Relaxed structures: F-43m ScPtSb(100) on Pm-3m SrTiO3(100)

4 cells of ScPtSb(100) on 5 of SrTiO3(100), with [01-1] along [012]; the film is strained by −2.7% and −2.7% in the plane and +3.0% along its normal. The learned potential PET-MAD placed the film on the substrate, for up to three pairs of terminations. DFT then relaxed up to 6 Å on each side of the interface, with the rest of the substrate held and the rest of the film rigid, and the same atoms of each slab alone.

The interface (75 O, 28 Pt, 28 Sb, 28 Sc, 25 Sr and 25 Ti atoms), relaxed in r2SCAN+rVV10:
209
Lattice="3.902 7.804 0 -7.804 3.902 0 0 0 56" pbc="T T F"
O -1.954 1.948 7.349
O -5.856 5.85 7.349
O -1.954 5.85 7.349
O 1.948 5.85 7.349
O -1.954 9.752 7.349
Sr -7.8 3.904 7.558
Sr -3.898 3.904 7.558
Sr 0.004 3.904 7.558
Sr -3.898 7.806 7.558
Sr 0.004 7.806 7.558
Ti -1.95 1.952 9.25
Ti -5.852 5.854 9.25
Ti -1.95 5.854 9.25
Ti 1.952 5.854 9.25
Ti -1.95 9.756 9.25
O -0.001 1.949 9.295
O -5.854 3.9 9.294
O -1.952 3.9 9.294
O 1.95 3.9 9.294
O -3.903 5.851 9.295
O -0.001 5.851 9.295
O -1.952 7.802 9.294
O 1.95 7.802 9.294
O -3.903 9.753 9.295
O -0.001 9.753 9.295
O -1.952 1.949 11.261
Sr -7.802 3.903 11.303
Sr -3.9 3.903 11.303
Sr 0.002 3.903 11.303
O -5.854 5.851 11.261
O -1.952 5.851 11.261
O 1.95 5.851 11.261
Sr -3.9 7.805 11.303
Sr 0.002 7.805 11.303
O -1.952 9.753 11.261
O -3.902 1.951 13.196
Ti -1.951 1.951 13.196
O 0 1.951 13.196
O -5.853 3.902 13.196
O -1.951 3.902 13.196
O 1.951 3.902 13.196
Ti -5.853 5.853 13.196
O -3.902 5.853 13.196
Ti -1.951 5.853 13.196
O 0 5.853 13.196
Ti 1.951 5.853 13.196
O -1.951 7.804 13.196
O 1.951 7.804 13.196
O -3.902 9.755 13.196
Ti -1.951 9.755 13.196
Sr 0 0 15.147
O -1.951 1.951 15.147
Sr -3.902 3.902 15.147
Sr 0 3.902 15.147
O -5.853 5.853 15.147
O -1.951 5.853 15.147
O 1.951 5.853 15.147
Sr -3.902 7.804 15.147
Sr 0 7.804 15.147
O -1.951 9.755 15.147
O -3.902 1.951 17.098
Ti -1.951 1.951 17.098
O 0 1.951 17.098
O -5.853 3.902 17.098
O -1.951 3.902 17.098
O 1.951 3.902 17.098
Ti -5.853 5.853 17.098
O -3.902 5.853 17.098
Ti -1.951 5.853 17.098
O 0 5.853 17.098
Ti 1.951 5.853 17.098
O -1.951 7.804 17.098
O 1.951 7.804 17.098
O -3.902 9.755 17.098
Ti -1.951 9.755 17.098
Sr 0 0 19.049
O -1.951 1.951 19.049
Sr -3.902 3.902 19.049
Sr 0 3.902 19.049
O -5.853 5.853 19.049
O -1.951 5.853 19.049
O 1.951 5.853 19.049
Sr -3.902 7.804 19.049
Sr 0 7.804 19.049
O -1.951 9.755 19.049
Ti -1.958 1.971 20.946
O -5.834 3.89 20.91
O -1.97 3.903 20.876
O 0.002 1.954 20.991
Ti -5.839 5.849 20.953
Ti -1.937 5.828 20.983
O -3.867 5.867 21.04
O 0.018 5.854 20.995
Ti 1.951 5.858 20.973
O -5.846 7.795 21.039
O 1.955 7.816 21.035
O -3.911 9.749 20.987
Ti -1.967 9.778 20.973
O -0.034 9.736 21.055
O -1.947 7.799 21.158
Sr -3.905 3.903 22.837
Sr -0.069 0.06 22.856
O -1.967 2.172 22.898
Sr 0.081 3.868 22.868
O -5.825 5.649 22.895
O 1.966 5.865 23.036
Sr -0.012 7.769 22.972
Sr -3.861 7.879 22.975
O -1.766 5.486 23.054
O -2.176 10.034 23.108
O 0.017 1.959 24.502
O -1.921 7.606 24.494
Ti -1.998 1.898 24.726
O -3.928 2.01 24.687
O -3.892 5.752 24.711
Ti -5.834 5.974 24.724
O -5.795 7.788 24.678
O 1.965 7.843 24.692
Ti -2.092 5.716 24.915
Ti 1.987 5.894 24.944
Ti -1.866 10.027 24.969
O -1.944 3.739 25.498
O -5.822 4.029 25.483
O 0.202 5.957 25.54
O -3.943 9.656 25.489
Pt -1.88 7.887 26.528
Pt 0.044 1.943 26.631
Sc -2.025 3.208 27.606
Sc 0.174 6.627 27.559
Sc -3.965 9.005 27.575
Sc -5.673 4.662 27.676
Sb 1.139 3.861 27.992
Sb -2.881 5.921 28.029
Sb 2.878 7.846 28.011
Sb -0.885 9.74 28.064
Pt -0.872 4.89 29.49
Pt -2.904 10.745 29.509
Pt -4.801 6.828 29.567
Pt 1.022 8.796 29.577
Sb -1.883 2.944 31.112
Sb -5.79 4.881 31.122
Sb 0.068 6.834 31.126
Sb -3.844 8.787 31.127
Sc 1.044 3.908 31.154
Sc -2.831 5.856 31.159
Sc 2.985 7.819 31.163
Sc -0.939 9.771 31.171
Pt 0.066 1.961 32.768
Pt -3.836 3.912 32.768
Pt 2.017 5.863 32.768
Pt -1.885 7.814 32.768
Sc -1.886 2.936 34.4
Sb 1.041 3.912 34.4
Sc -5.788 4.887 34.4
Sb -2.861 5.863 34.4
Sc 0.066 6.838 34.4
Sb 2.992 7.814 34.4
Sc -3.837 8.789 34.4
Sb -0.91 9.765 34.4
Pt -0.91 4.887 36.032
Pt -4.812 6.838 36.032
Pt 1.041 8.789 36.032
Pt -2.861 10.74 36.032
Sb -1.886 2.936 37.664
Sc 1.041 3.912 37.664
Sb -5.788 4.887 37.664
Sc -2.861 5.863 37.664
Sb 0.066 6.838 37.664
Sc 2.992 7.814 37.664
Sb -3.837 8.789 37.664
Sc -0.91 9.765 37.664
Pt 0.066 1.961 39.296
Pt -3.836 3.912 39.296
Pt 2.017 5.863 39.296
Pt -1.885 7.814 39.296
Sc -1.886 2.936 40.928
Sb 1.041 3.912 40.928
Sc -5.788 4.887 40.928
Sb -2.861 5.863 40.928
Sc 0.066 6.838 40.928
Sb 2.992 7.814 40.928
Sc -3.837 8.789 40.928
Sb -0.91 9.765 40.928
Pt -0.91 4.887 42.559
Pt -4.812 6.838 42.559
Pt 1.041 8.789 42.559
Pt -2.861 10.74 42.559
Sb -1.885 2.935 44.169
Sc 1.039 3.917 44.188
Sb -5.783 4.891 44.169
Sc -2.854 5.864 44.188
Sb 0.069 6.842 44.169
Sc 2.999 7.815 44.188
Sb -3.836 8.788 44.169
Sc -0.912 9.77 44.188
Pt 0.067 1.964 45.797
Pt -3.836 3.916 45.796
Pt 2.017 5.867 45.796
Pt -1.884 7.817 45.797
Sc -1.882 2.939 47.358
Sc -5.781 4.892 47.364
Sc 0.071 6.843 47.364
Sc -3.833 8.792 47.358
Sb 0.882 3.997 47.545
Sb -2.693 5.785 47.539
Sb 3.159 7.736 47.539
Sb -1.069 9.85 47.545
Pt -4.809 6.846 48.67
Pt 1.044 8.797 48.67

The strained slab of F-43m ScPtSb(100) alone (28 Pt, 28 Sb and 28 Sc atoms), relaxed in r2SCAN+rVV10:
84
Lattice="3.902 7.804 0 -7.804 3.902 0 0 0 35.84" pbc="T T F"
Pt 0.078 1.937 6.92
Pt -1.872 7.791 6.92
Sb 1.128 4.037 8.052
Sb -2.922 5.692 8.052
Sb 2.931 7.643 8.053
Sb -0.823 9.89 8.052
Sc -1.898 2.926 8.219
Sc -5.749 4.851 8.219
Sc 0.104 6.802 8.218
Sc -3.849 8.779 8.219
Pt -0.897 4.864 9.814
Pt -4.799 6.815 9.814
Pt 1.054 8.766 9.814
Pt -2.849 10.717 9.814
Sb -1.874 2.914 11.415
Sc 1.051 3.884 11.382
Sb -5.773 4.863 11.415
Sc -2.846 5.845 11.383
Sb 0.08 6.814 11.415
Sc 3.007 7.796 11.383
Sb -3.825 8.767 11.415
Sc -0.9 9.736 11.382
Pt 0.078 1.938 13.024
Pt -3.824 3.889 13.024
Pt 2.029 5.84 13.024
Pt -1.873 7.791 13.024
Sc -1.873 2.913 14.656
Sb 1.054 3.889 14.656
Sc -5.775 4.864 14.656
Sb -2.848 5.84 14.656
Sc 0.078 6.815 14.656
Sb 3.005 7.791 14.656
Sc -3.824 8.766 14.656
Sb -0.897 9.742 14.656
Pt -0.897 4.864 16.288
Pt -4.799 6.815 16.288
Pt 1.054 8.766 16.288
Pt -2.848 10.717 16.288
Sb -1.873 2.913 17.92
Sc 1.054 3.889 17.92
Sb -5.775 4.864 17.92
Sc -2.848 5.84 17.92
Sb 0.078 6.815 17.92
Sc 3.005 7.791 17.92
Sb -3.824 8.766 17.92
Sc -0.897 9.742 17.92
Pt 0.078 1.938 19.551
Pt -3.824 3.889 19.551
Pt 2.029 5.84 19.551
Pt -1.873 7.791 19.551
Sc -1.873 2.913 21.183
Sb 1.054 3.889 21.183
Sc -5.775 4.864 21.183
Sb -2.848 5.84 21.183
Sc 0.078 6.815 21.183
Sb 3.005 7.791 21.183
Sc -3.824 8.766 21.183
Sb -0.897 9.742 21.183
Pt -0.897 4.864 22.815
Pt -4.799 6.815 22.815
Pt 1.054 8.766 22.815
Pt -2.848 10.717 22.815
Sb -1.872 2.912 24.424
Sc 1.051 3.894 24.444
Sb -5.771 4.868 24.425
Sc -2.841 5.841 24.443
Sb 0.082 6.819 24.425
Sc 3.012 7.792 24.443
Sb -3.823 8.765 24.424
Sc -0.9 9.747 24.444
Pt 0.08 1.941 26.052
Pt -3.823 3.893 26.051
Pt 2.03 5.844 26.051
Pt -1.871 7.794 26.052
Sc -1.87 2.916 27.614
Sc -5.769 4.869 27.619
Sc 0.084 6.82 27.619
Sc -3.821 8.769 27.614
Sb 0.895 3.974 27.8
Sb -2.681 5.763 27.794
Sb 3.172 7.713 27.794
Sb -1.056 9.827 27.8
Pt -4.796 6.823 28.925
Pt 1.057 8.774 28.925

The interface (75 O, 28 Pt, 28 Sb, 28 Sc, 25 Sr and 25 Ti atoms), relaxed in r2SCAN+rVV10:
209
Lattice="3.902 7.804 0 -7.804 3.902 0 0 0 56" pbc="T T F"
O -3.856 1.98 7.047
O 0.046 1.979 7.047
O -5.815 3.937 7.041
O -1.913 3.937 7.041
O -3.856 5.881 7.047
O 0.046 5.881 7.047
O -5.815 7.839 7.041
O -1.913 7.839 7.041
O 1.989 7.839 7.041
O -3.856 9.783 7.047
Ti -2.012 1.904 7.135
Ti -5.914 5.806 7.135
Ti -2.012 5.806 7.135
Ti 1.89 5.806 7.135
Ti -2.012 9.708 7.135
Sr -3.937 3.886 8.875
Sr -0.035 3.886 8.875
Sr -3.937 7.787 8.875
Sr -0.035 7.787 8.875
Sr 3.867 7.787 8.875
O -1.932 1.957 8.975
O -5.834 5.859 8.975
O -1.932 5.859 8.975
O 1.97 5.859 8.975
O -1.932 9.761 8.975
Ti -1.994 1.948 10.943
O -3.88 1.952 10.926
O 0.022 1.952 10.926
O -5.825 3.902 10.926
O -1.923 3.902 10.926
Ti -5.896 5.85 10.943
Ti -1.994 5.85 10.943
Ti 1.908 5.85 10.943
O -3.88 5.854 10.926
O 0.022 5.854 10.926
O -5.825 7.804 10.926
O -1.923 7.804 10.926
O 1.979 7.804 10.926
O -3.88 9.756 10.926
Ti -1.994 9.752 10.943
Sr 0 0 12.865
O -1.951 1.951 12.865
Sr -3.902 3.902 12.865
Sr 0 3.902 12.865
O -5.853 5.853 12.865
O -1.951 5.853 12.865
O 1.951 5.853 12.865
Sr -3.902 7.804 12.865
Sr 0 7.804 12.865
O -1.951 9.755 12.865
O -3.902 1.951 14.816
Ti -1.951 1.951 14.816
O 0 1.951 14.816
O -5.853 3.902 14.816
O -1.951 3.902 14.816
O 1.951 3.902 14.816
Ti -5.853 5.853 14.816
O -3.902 5.853 14.816
Ti -1.951 5.853 14.816
O 0 5.853 14.816
Ti 1.951 5.853 14.816
O -1.951 7.804 14.816
O 1.951 7.804 14.816
O -3.902 9.755 14.816
Ti -1.951 9.755 14.816
Sr 0 0 16.767
O -1.951 1.951 16.767
Sr -3.902 3.902 16.767
Sr 0 3.902 16.767
O -5.853 5.853 16.767
O -1.951 5.853 16.767
O 1.951 5.853 16.767
Sr -3.902 7.804 16.767
Sr 0 7.804 16.767
O -1.951 9.755 16.767
O -3.902 1.951 18.718
Ti -1.951 1.951 18.718
O 0 1.951 18.718
O -5.853 3.902 18.718
O -1.951 3.902 18.718
O 1.951 3.902 18.718
Ti -5.853 5.853 18.718
O -3.902 5.853 18.718
Ti -1.951 5.853 18.718
O 0 5.853 18.718
Ti 1.951 5.853 18.718
O -1.951 7.804 18.718
O 1.951 7.804 18.718
O -3.902 9.755 18.718
Ti -1.951 9.755 18.718
Sr -7.782 3.924 20.626
Sr -3.902 3.898 20.626
Sr -0.025 3.882 20.629
O -1.941 5.854 20.643
Sr -3.879 7.777 20.626
Sr -0.023 7.831 20.624
O -1.969 9.76 20.647
O -1.944 1.926 20.658
O -5.851 5.863 20.663
O 1.962 5.864 20.688
O 0.005 1.954 22.613
O -5.861 3.9 22.605
O -1.941 3.906 22.581
O -3.899 5.853 22.629
O 0.028 5.861 22.613
Ti 1.953 5.855 22.58
O -5.848 7.807 22.648
O -1.956 7.803 22.572
O -3.923 9.749 22.642
O -0.001 9.743 22.607
Ti -1.942 1.96 22.684
Ti -1.936 5.848 22.664
Ti -5.857 5.855 22.675
O 1.96 7.793 22.696
Ti -1.976 9.748 22.665
Sr -3.913 3.872 24.326
Sr -7.781 3.936 24.423
Sr 0.014 3.917 24.438
Sr -3.878 7.735 24.41
Sr -0.045 7.858 24.378
O -1.88 5.892 24.526
O -1.979 9.709 24.538
O -1.939 2.029 24.563
O -5.872 5.823 24.588
O 1.923 5.769 24.653
Pt 2.093 6.201 26.654
Pt -3.774 4.24 27.243
Sb 1.03 4.145 28.147
Sb -2.711 6.401 28.125
Sb 3.072 8.158 28.129
Sb -0.93 9.861 28.12
Sc -5.871 5.266 28.239
Sc -1.734 3.154 28.296
Sc 0.187 7.102 28.288
Sc -3.837 9.133 28.253
Pt -0.859 5.19 29.886
Pt -4.77 7.156 29.867
Pt 1.106 9.069 29.883
Pt -2.818 11.046 29.858
Sc -2.82 6.168 31.441
Sc -0.856 10.068 31.439
Sb -1.838 3.236 31.474
Sc 1.088 4.215 31.454
Sb -5.733 5.188 31.457
Sb 0.113 7.139 31.488
Sc 3.052 8.108 31.457
Sb -3.782 9.093 31.475
Pt 0.117 2.262 33.082
Pt -3.785 4.213 33.082
Pt 2.068 6.164 33.082
Pt -1.834 8.115 33.082
Sc -1.834 3.237 34.714
Sb 1.092 4.213 34.714
Sc -5.736 5.188 34.714
Sb -2.81 6.164 34.714
Sc 0.117 7.139 34.714
Sb 3.043 8.115 34.714
Sc -3.785 9.09 34.714
Sb -0.859 10.066 34.714
Pt -0.859 5.188 36.346
Pt -4.761 7.139 36.346
Pt 1.092 9.09 36.346
Pt -2.809 11.041 36.346
Sb -1.834 3.237 37.977
Sc 1.092 4.213 37.977
Sb -5.736 5.188 37.977
Sc -2.81 6.164 37.977
Sb 0.117 7.139 37.977
Sc 3.043 8.115 37.977
Sb -3.785 9.09 37.977
Sc -0.859 10.066 37.977
Pt 0.117 2.262 39.609
Pt -3.785 4.213 39.609
Pt 2.068 6.164 39.609
Pt -1.834 8.115 39.609
Sc -1.834 3.237 41.241
Sb 1.092 4.213 41.241
Sc -5.736 5.188 41.241
Sb -2.81 6.164 41.241
Sc 0.117 7.139 41.241
Sb 3.043 8.115 41.241
Sc -3.785 9.09 41.241
Sb -0.859 10.066 41.241
Pt -0.859 5.188 42.873
Pt -4.761 7.139 42.873
Pt 1.092 9.09 42.873
Pt -2.809 11.041 42.873
Sb -1.83 3.241 44.483
Sc 1.1 4.214 44.501
Sb -5.735 5.187 44.482
Sc -2.812 6.169 44.502
Sb 0.118 7.138 44.482
Sc 3.041 8.12 44.502
Sb -3.781 9.094 44.483
Sc -0.851 10.067 44.501
Pt 0.117 2.266 46.109
Pt -3.783 4.216 46.11
Pt 2.07 6.167 46.11
Pt -1.834 8.119 46.109
Sc -1.828 3.242 47.677
Sc -5.733 5.191 47.672
Sc 0.12 7.142 47.672
Sc -3.779 9.095 47.677
Sb 1.26 4.135 47.852
Sb -2.968 6.249 47.858
Sb 2.885 8.2 47.858
Sb -0.691 9.988 47.852
Pt -0.855 5.196 48.983
Pt -2.806 11.049 48.983
